Relaxed surfaces of Ba2SnSbO6 (Fm-3m)

Miller indices refer to the conventional cell with roughly a = 8.4 Å. A slab's termination, or an adsorbate's site, needn't be the most stable one. Unless it was free, the lattice is the bulk crystal's, which may come from another functional.

A (111) slab (12 Ba, 36 O, 6 Sb and 6 Sn atoms), relaxed in r2SCAN+rVV10:
60
Lattice="5.9046 0 0 0 10.2271 0 0 0 30.2634" pbc="T T F"
Sn 0 0.009 8.083
Ba 0 3.685 9.167
Ba 2.952 8.208 9.209
O 1.48 0.768 9.299
O 4.425 0.768 9.299
O 2.952 3.284 9.305
O 0 8.556 9.289
O 1.427 6.039 9.366
O 4.477 6.039 9.366
Sb 2.952 1.672 10.302
Sb 0 6.847 10.355
Ba 2.952 5.051 11.364
Ba 0 0.023 11.575
O 2.952 0.058 11.563
O 1.488 2.504 11.572
O 4.417 2.504 11.572
O 0 5.146 11.612
O 1.426 7.705 11.585
O 4.479 7.705 11.585
Sn 0 3.403 12.741
Sn 2.952 8.528 12.755
Ba 2.952 1.722 13.908
Ba 0 6.8 13.924
O 0 1.693 13.982
O 1.489 4.253 13.984
O 4.416 4.253 13.984
O 2.952 6.798 13.964
O 1.464 9.396 13.969
O 4.441 9.396 13.969
Sb 0 0 15.132
Sb 2.952 5.114 15.132
O 1.464 0.831 16.294
O 4.441 0.831 16.294
Ba 0 3.428 16.339
O 2.952 3.43 16.299
O 1.489 5.974 16.28
O 4.416 5.974 16.28
O 0 8.534 16.282
Ba 2.952 8.505 16.355
Sn 2.952 1.7 17.508
Sn 0 6.825 17.523
O 1.426 2.522 18.679
O 4.479 2.522 18.679
O 0 5.081 18.652
O 1.488 7.723 18.691
O 4.417 7.723 18.691
Ba 0 10.204 18.688
O 2.952 10.169 18.701
Ba 2.952 5.176 18.9
Sb 0 3.38 19.908
Sb 2.952 8.555 19.962
O 1.427 4.188 20.898
O 4.477 4.188 20.898
O 0 1.671 20.974
O 2.952 6.944 20.958
O 1.48 9.459 20.965
O 4.425 9.459 20.965
Ba 2.952 2.019 21.054
Ba 0 6.542 21.096
Sn 0 10.218 22.18

A (111) slab (6 Ba, 18 O, 3 Sb and 3 Sn atoms), relaxed in r2SCAN+rVV10 with the first 10 atoms held:
30
Lattice="5.9046 0 0 -2.9523 5.1136 0 0 0 29.0581" pbc="T T F"
O 1.487 0.859 12.73
O 4.417 0.859 12.73
Ba 0 3.409 12.721
O 2.952 3.396 12.73
Sb 2.952 1.705 13.926
Ba 0 0 15.132
O 2.952 0.013 15.123
O 1.487 2.55 15.123
O 4.417 2.55 15.123
Sn 0 3.409 16.337
Ba 0 0 7.847
O -1.444 2.575 8.144
O 1.444 2.575 8.144
O 0 5.076 8.144
Sb 0 3.409 9.06
Ba 2.952 1.705 10.067
O 0 1.757 10.448
O -1.431 4.235 10.448
O 1.431 4.235 10.448
Sn 0 0 11.431
Ba 2.952 1.705 17.488
O 0 1.703 17.607
O -1.477 4.262 17.607
O 1.477 4.262 17.607
Sb 0 0 18.818
Ba 0 3.409 19.777
O 1.502 0.867 19.91
O 4.403 0.867 19.91
O 2.952 3.379 19.91
Sn 2.952 1.705 21.151

A (210) slab (12 Ba, 36 O, 6 Sb and 6 Sn atoms), relaxed in r2SCAN+rVV10:
60
Lattice="8.3504 0 0 -4.1752 9.3361 0 0 0 27.0172" pbc="T T F"
Ba 2.131 1.081 8.221
O 0.024 5.668 8.249
O -1.964 7.841 8.801
Sb 4.082 7.575 8.917
O 0.221 2.669 8.966
O 3.997 2.831 9.049
Sn 0.01 7.433 9.062
O 2.065 7.435 9.26
Ba -1.916 4.436 9.42
Ba 1.977 4.625 9.731
O 4.182 0.064 9.842
O 4.225 9.201 10.021
O 4.368 6.335 10.464
Sn -0.031 1.851 10.734
Sb 4.216 1.881 10.733
O 6.231 1.955 10.834
O 2.14 1.759 10.88
O -0.134 6.677 10.958
O -0.004 3.83 11.614
Ba -2.064 8.418 11.687
Ba 2.034 8.466 11.728
O 4.154 3.633 11.77
O 2.045 5.634 12.486
Sn 4.194 5.579 12.49
O 4.245 0.896 12.551
O -0.074 1.034 12.636
Sb -0.016 5.589 12.605
O -2.051 5.566 12.682
O 4.161 7.552 13.346
Ba 2.11 2.783 13.494
Ba 6.24 2.819 13.523
O 0.014 7.386 13.672
O 2.051 0.035 14.335
Sb 0.016 0.013 14.412
O 0.074 4.568 14.381
Sn 4.157 0.022 14.527
O 4.105 4.706 14.466
O 2.13 9.304 14.531
O 4.196 1.969 15.247
Ba -2.111 6.519 15.33
Ba 2.141 6.472 15.289
O 0.004 1.771 15.404
O 6.21 3.843 16.137
O 4.31 8.261 16.059
O 2.119 3.647 16.183
Sb 4.135 3.721 16.284
Sn 0.031 3.751 16.283
O -0.193 8.603 16.553
O -0.05 5.737 16.996
O 4.169 5.537 17.175
Ba 6.374 0.976 17.286
Ba 1.916 1.165 17.597
O 2.11 7.503 17.757
O 4.353 2.77 17.968
Sn 4.165 7.504 17.956
O -0.221 2.933 18.051
Sb 0.093 7.363 18.1
O -2.211 7.097 18.216
Ba 6.219 4.521 18.797
O 4.151 9.27 18.768
